Relaxed point defects in NiPdSi2 (Pmc21)

Each is one defect in a periodic cell, named by the atoms that it adds and removes. Nearby atoms may have rearranged, and its site needn't be the most stable one. Unless it was free, the lattice is the bulk crystal's, which may come from another functional.

Mg in place of one Ni atom (MgNi15Pd16Si32), relaxed in r2SCAN:
64
Lattice="-6.7318 5.8877 5.3755 -6.7318 5.8877 -5.3755 -6.7318 -5.8877 -5.3755" pbc="T T T"
Si -13.464 1.913 -8.786
Ni -10.096 -0.339 -8.046
Si -11.774 0.881 -7.045
Si -10.122 -1.789 -6.274
Si -16.843 4.098 -6.276
Si -13.464 4.096 -6.264
Si -10.084 4.098 -6.276
Ni -13.464 0.313 -5.358
Ni -10.11 0.322 -5.385
Pd -8.422 -3.291 -5.331
Pd -8.423 2.503 -5.328
Pd -15.141 2.559 -5.329
Pd -11.786 2.559 -5.329
Si -11.78 -0.888 -4.352
Si -8.406 -0.891 -4.398
Si -15.186 5.022 -4.39
Si -11.741 5.022 -4.39
Si -18.468 4.882 -4.334
Si -8.459 4.882 -4.334
Si -6.732 1.75 -3.588
Si -13.464 1.809 -3.598
Si -10.072 1.797 -3.622
Si -16.854 7.656 -3.599
Si -13.464 7.689 -3.584
Si -10.073 7.656 -3.599
Ni -10.036 -0.345 -2.727
Ni -6.732 -0.346 -2.668
Ni -3.427 -0.345 -2.727
Pd -15.145 3.36 -2.652
Pd -11.782 3.36 -2.652
Ni -10.099 5.548 -2.671
Ni -13.464 5.557 -2.716
Ni -6.732 5.586 -2.701
Pd -8.458 -2.53 -2.626
Pd -5.006 -2.53 -2.626
Pd -8.392 3.291 -2.616
Pd -5.071 3.291 -2.616
Si -11.622 0.981 -1.848
Si -15.136 6.76 -1.7
Si -11.791 6.76 -1.7
Si -8.422 6.769 -1.67
Si -8.405 0.861 -1.645
Si -5.059 0.861 -1.645
Si -13.464 4.105 -0.92
Si -10.073 4.098 -0.899
Si -6.732 4.095 -0.889
Si -13.464 9.889 -0.929
Mg -13.464 0.527 -0.113
Ni -10.183 0.325 -0.012
Ni -6.732 0.321 0.019
Ni -3.281 0.325 -0.012
Pd -11.773 2.597 0.045
Ni -13.464 6.208 -0.013
Ni -10.085 6.21 -0.01
Pd -11.773 8.391 0.047
Pd -8.417 2.547 0.057
Pd -5.046 2.547 0.057
Si -11.789 4.996 0.977
Si -8.415 4.999 1.023
Si -10.123 7.685 1.754
Pd -8.452 3.319 2.734
Pd -5.012 3.319 2.734
Ni -6.732 5.613 2.727
Si -8.573 6.869 3.527

Mg in place of one Pd atom (MgNi16Pd15Si32), relaxed in r2SCAN:
64
Lattice="-6.7318 5.8877 5.3755 -6.7318 5.8877 -5.3755 -6.7318 -5.8877 -5.3755" pbc="T T T"
Si -13.559 1.733 -8.88
Ni -10.081 -0.361 -8.041
Si -11.777 0.871 -7.064
Si -10.061 -1.813 -6.268
Si -16.806 4.094 -6.273
Si -13.441 4.103 -6.297
Si -10.112 4.104 -6.298
Ni -6.726 -5.575 -5.357
Ni -13.441 0.317 -5.373
Ni -10.111 0.316 -5.373
Ni -6.738 0.398 -5.375
Pd -8.333 -3.324 -5.331
Pd -15.108 2.562 -5.33
Pd -11.775 2.569 -5.342
Pd -8.447 2.562 -5.33
Si -11.777 -0.901 -4.379
Si -8.398 -0.872 -4.382
Si -18.509 5.009 -4.353
Si -15.127 4.982 -4.392
Si -11.776 4.987 -4.385
Si -8.427 4.981 -4.392
Si -13.45 1.779 -3.587
Si -10.103 1.778 -3.586
Si -6.732 1.819 -3.583
Si -13.467 7.711 -3.617
Si -10.087 7.711 -3.617
Si -16.726 7.621 -3.505
Pd -5.045 -2.617 -2.705
Ni -10.056 -0.355 -2.712
Ni -6.717 -0.312 -2.693
Ni -3.373 -0.311 -2.694
Ni -6.742 5.527 -2.666
Ni -13.433 5.592 -2.717
Ni -10.119 5.592 -2.717
Pd -8.418 -2.536 -2.643
Pd -15.118 3.338 -2.646
Pd -11.778 3.292 -2.6
Pd -8.436 3.337 -2.646
Pd -5.045 3.334 -2.632
Si -11.777 0.774 -1.782
Si -8.42 0.893 -1.677
Si -5.045 0.903 -1.687
Si -15.132 6.765 -1.669
Si -11.776 6.828 -1.696
Si -8.421 6.764 -1.667
Si -6.76 4.074 -0.892
Si -13.477 4.204 -0.922
Si -10.076 4.205 -0.921
Si -13.48 9.982 -0.898
Ni -10.098 0.313 0.017
Ni -6.73 0.339 -0.003
Ni -3.359 0.34 -0.004
Pd -8.487 2.563 0.045
Pd -5.045 2.562 0.044
Ni -10.084 6.287 0.001
Pd -11.777 8.477 0.046
Mg -11.777 2.461 0.091
Si -11.776 5.029 0.974
Si -8.423 5.016 0.992
Si -10.09 7.708 1.793
Pd -5.045 3.345 2.729
Pd -8.402 3.351 2.733
Ni -6.767 5.533 2.663
Si -8.401 6.782 3.697

Mg in place of one Si atom (MgNi16Pd16Si31), relaxed in r2SCAN:
64
Lattice="-6.7318 5.8877 5.3755 -6.7318 5.8877 -5.3755 -6.7318 -5.8877 -5.3755" pbc="T T T"
Si -13.482 1.774 -8.984
Mg -11.775 0.713 -7.042
Si -10.069 -1.723 -6.322
Si -16.825 4.074 -6.279
Si -13.411 4.082 -6.307
Si -10.142 4.081 -6.307
Ni -6.74 0.336 -5.376
Pd -8.435 -3.328 -5.324
Pd -15.116 2.565 -5.328
Pd -11.777 2.594 -5.277
Pd -8.438 2.565 -5.327
Ni -13.572 0.309 -5.249
Ni -9.98 0.309 -5.245
Si -15.061 4.956 -4.452
Si -11.776 -0.824 -4.388
Si -18.509 5.042 -4.363
Si -8.491 4.956 -4.449
Si -8.365 -0.92 -4.338
Si -11.777 5.006 -4.323
Si -13.424 1.797 -3.561
Si -10.13 1.798 -3.56
Si -6.73 1.818 -3.597
Si -16.803 7.662 -3.609
Si -13.445 7.698 -3.597
Si -10.108 7.697 -3.595
Ni -16.628 5.49 -2.855
Ni -6.925 5.491 -2.851
Pd -5.046 -2.564 -2.671
Ni -6.702 -0.307 -2.69
Ni -3.386 -0.307 -2.689
Ni -13.499 5.585 -2.669
Ni -10.057 5.583 -2.67
Pd -8.412 -2.555 -2.633
Ni -10.088 -0.318 -2.647
Pd -15.097 3.305 -2.644
Pd -8.456 3.305 -2.643
Pd -11.778 3.36 -2.598
Pd -5.045 3.392 -2.645
Si -8.386 0.901 -1.683
Si -5.044 0.95 -1.704
Si -15.207 6.792 -1.673
Si -11.777 6.779 -1.686
Si -8.351 6.79 -1.674
Si -11.778 0.878 -1.649
Si -13.469 4.099 -0.888
Si -10.085 4.098 -0.888
Si -6.751 4.163 -0.946
Si -13.459 9.962 -0.903
Ni -13.493 0.31 -0.032
Ni -10.061 0.31 -0.035
Ni -6.672 0.339 -0.006
Ni -3.417 0.338 -0.006
Pd -5.043 2.608 0.028
Ni -10.082 6.224 0
Pd -11.776 8.448 0.045
Pd -11.777 2.558 0.05
Pd -8.389 2.559 0.052
Si -11.777 5.006 0.99
Si -8.456 4.967 1.036
Si -10.091 7.705 1.779
Pd -8.408 3.333 2.742
Pd -5.045 3.351 2.714
Ni -6.733 5.568 2.727
Si -8.434 6.789 3.692

Fe in place of one Ni atom (FeNi15Pd16Si32, net moment 0.7 μB), relaxed in r2SCAN:
64
Lattice="-6.7318 5.8877 5.3755 -6.7318 5.8877 -5.3755 -6.7318 -5.8877 -5.3755" pbc="T T T"
Si -13.46 1.788 -9.018
Ni -10.102 -0.318 -8.067
Si -11.777 0.902 -7.064
Si -10.111 -1.778 -6.293
Si -16.825 4.09 -6.288
Si -13.46 4.1 -6.282
Si -10.094 4.09 -6.288
Ni -13.46 0.329 -5.378
Ni -10.11 0.326 -5.366
Ni -6.728 0.32 -5.373
Pd -8.452 -3.304 -5.331
Pd -8.419 2.546 -5.332
Pd -15.14 2.558 -5.333
Pd -11.779 2.557 -5.333
Si -11.789 -0.898 -4.37
Si -8.422 -0.889 -4.374
Si -18.529 5 -4.399
Si -15.14 4.998 -4.374
Si -11.778 4.998 -4.374
Si -8.391 4.999 -4.398
Si -13.459 1.798 -3.6
Si -10.106 1.798 -3.586
Si -6.728 1.796 -3.602
Si -16.82 7.693 -3.585
Si -13.46 7.672 -3.606
Si -10.099 7.693 -3.585
Ni -10.113 -0.317 -2.68
Ni -6.728 -0.318 -2.693
Pd -8.403 3.337 -2.657
Pd -5.052 3.337 -2.657
Ni -13.46 5.565 -2.676
Ni -10.086 5.57 -2.691
Ni -6.728 5.576 -2.691
Pd -8.395 -2.551 -2.642
Pd -5.061 -2.551 -2.642
Pd -15.135 3.337 -2.648
Pd -11.784 3.337 -2.648
Si -8.416 0.892 -1.69
Si -5.039 0.892 -1.691
Si -15.149 6.772 -1.681
Si -11.77 6.772 -1.681
Si -8.41 6.79 -1.689
Si -11.806 0.88 -1.644
Si -13.46 4.084 -0.899
Si -10.077 4.109 -0.918
Si -6.728 4.093 -0.915
Si -13.46 10.002 -0.869
Fe -13.46 0.31 0.001
Ni -10.089 0.321 0.008
Ni -6.728 0.326 -0.004
Ni -3.366 0.321 0.008
Pd -11.736 2.584 0.045
Pd -8.424 2.555 0.039
Pd -5.032 2.555 0.039
Ni -10.077 6.214 0.009
Pd -11.768 8.434 0.043
Si -11.765 4.999 1.002
Si -8.398 4.99 1.005
Si -10.081 7.686 1.79
Pd -8.38 3.326 2.738
Pd -5.076 3.326 2.738
Ni -10.074 5.57 2.695
Ni -6.727 5.566 2.691
Si -8.381 6.768 3.731

Fe in place of one Pd atom (FeNi16Pd15Si32, net moment 1.4 μB), relaxed in r2SCAN:
64
Lattice="-6.7318 5.8877 5.3755 -6.7318 5.8877 -5.3755 -6.7318 -5.8877 -5.3755" pbc="T T T"
Si -13.404 1.82 -9.023
Si -11.781 0.89 -7.049
Si -10.083 -1.793 -6.285
Si -16.829 4.097 -6.286
Si -13.465 4.102 -6.285
Si -10.096 4.102 -6.285
Ni -6.736 -5.562 -5.379
Ni -13.471 0.327 -5.376
Ni -10.09 0.327 -5.376
Pd -8.382 -3.337 -5.339
Pd -15.15 2.555 -5.335
Pd -11.781 2.561 -5.331
Pd -8.411 2.555 -5.335
Si -11.781 -0.892 -4.383
Si -8.418 -0.89 -4.369
Si -18.512 5.018 -4.377
Si -15.14 4.997 -4.369
Si -11.781 5.004 -4.366
Si -8.421 4.997 -4.369
Si -13.467 1.797 -3.599
Si -10.094 1.797 -3.599
Si -6.727 1.794 -3.603
Si -16.889 7.708 -3.648
Si -13.473 7.679 -3.597
Si -10.088 7.679 -3.597
Ni -10.138 -0.306 -2.673
Ni -6.715 -0.324 -2.705
Ni -16.83 5.582 -2.693
Ni -13.462 5.56 -2.655
Ni -10.099 5.56 -2.655
Ni -6.731 5.582 -2.693
Pd -8.408 -2.558 -2.649
Pd -5.049 -2.559 -2.633
Pd -15.15 3.332 -2.646
Pd -11.781 3.318 -2.646
Pd -8.411 3.332 -2.646
Pd -5.049 3.342 -2.646
Si -8.414 0.883 -1.702
Si -5.049 0.897 -1.686
Si -15.15 6.786 -1.693
Si -11.781 6.782 -1.68
Si -8.411 6.786 -1.693
Si -11.781 0.979 -1.607
Si -13.391 4.041 -0.88
Si -10.17 4.041 -0.88
Si -6.746 4.095 -0.91
Si -13.463 9.984 -0.911
Ni -10.093 0.326 -0.004
Ni -6.736 0.329 0.001
Ni -3.361 0.329 0.001
Pd -8.447 2.55 0.037
Pd -5.049 2.56 0.041
Ni -13.453 6.197 0.003
Ni -10.108 6.197 0.003
Pd -11.781 8.446 0.042
Fe -11.781 2.545 0.069
Si -11.781 4.869 0.93
Si -8.411 4.998 1.007
Si -10.103 7.682 1.773
Pd -8.422 3.33 2.727
Pd -5.049 3.328 2.727
Ni -10.114 5.564 2.671
Ni -6.692 5.582 2.702
Si -8.415 6.771 3.673

Fe in place of one Si atom (FeNi16Pd16Si31, net moment 3.5 μB), relaxed in r2SCAN:
64
Lattice="-6.7318 5.8877 5.3755 -6.7318 5.8877 -5.3755 -6.7318 -5.8877 -5.3755" pbc="T T T"
Si -13.446 1.755 -8.954
Fe -11.781 0.485 -6.971
Si -10.094 -1.696 -6.324
Si -16.833 4.082 -6.295
Si -13.417 4.072 -6.298
Si -10.144 4.072 -6.298
Ni -6.735 0.333 -5.376
Pd -8.439 -3.318 -5.322
Ni -13.572 0.34 -5.257
Ni -9.989 0.34 -5.257
Pd -15.141 2.57 -5.332
Pd -11.781 2.55 -5.301
Pd -8.42 2.57 -5.332
Si -11.781 -0.803 -4.423
Si -18.512 5.041 -4.379
Si -15.078 4.959 -4.445
Si -8.483 4.959 -4.445
Si -8.375 -0.911 -4.34
Si -11.781 4.988 -4.341
Si -13.436 1.811 -3.561
Si -10.125 1.811 -3.561
Si -6.731 1.811 -3.594
Si -16.846 7.643 -3.579
Si -13.451 7.701 -3.599
Si -10.11 7.701 -3.599
Ni -16.674 5.497 -2.869
Ni -6.888 5.497 -2.869
Pd -5.049 -2.604 -2.661
Ni -10.089 -0.31 -2.658
Ni -6.705 -0.315 -2.683
Ni -3.393 -0.315 -2.683
Pd -5.049 3.383 -2.65
Ni -13.494 5.584 -2.671
Ni -10.067 5.584 -2.671
Pd -8.403 -2.56 -2.639
Pd -15.109 3.314 -2.642
Pd -8.452 3.314 -2.642
Pd -11.781 3.362 -2.607
Si -11.781 0.886 -1.659
Si -8.387 0.904 -1.679
Si -5.049 0.942 -1.696
Si -15.21 6.786 -1.682
Si -11.781 6.789 -1.695
Si -8.351 6.786 -1.682
Si -13.472 4.097 -0.89
Si -10.089 4.097 -0.89
Si -6.735 4.192 -0.948
Si -13.459 9.97 -0.92
Ni -13.495 0.319 -0.039
Ni -10.066 0.319 -0.039
Ni -6.684 0.332 -0.003
Ni -3.414 0.332 -0.003
Pd -11.781 2.556 0.048
Pd -5.049 2.61 0.026
Ni -10.094 6.221 -0.001
Pd -11.781 8.45 0.038
Pd -8.391 2.569 0.054
Si -11.781 4.986 1.002
Si -8.455 4.977 1.036
Si -10.099 7.698 1.782
Pd -8.426 3.328 2.737
Pd -5.049 3.367 2.699
Ni -6.74 5.578 2.718
Si -8.442 6.792 3.697
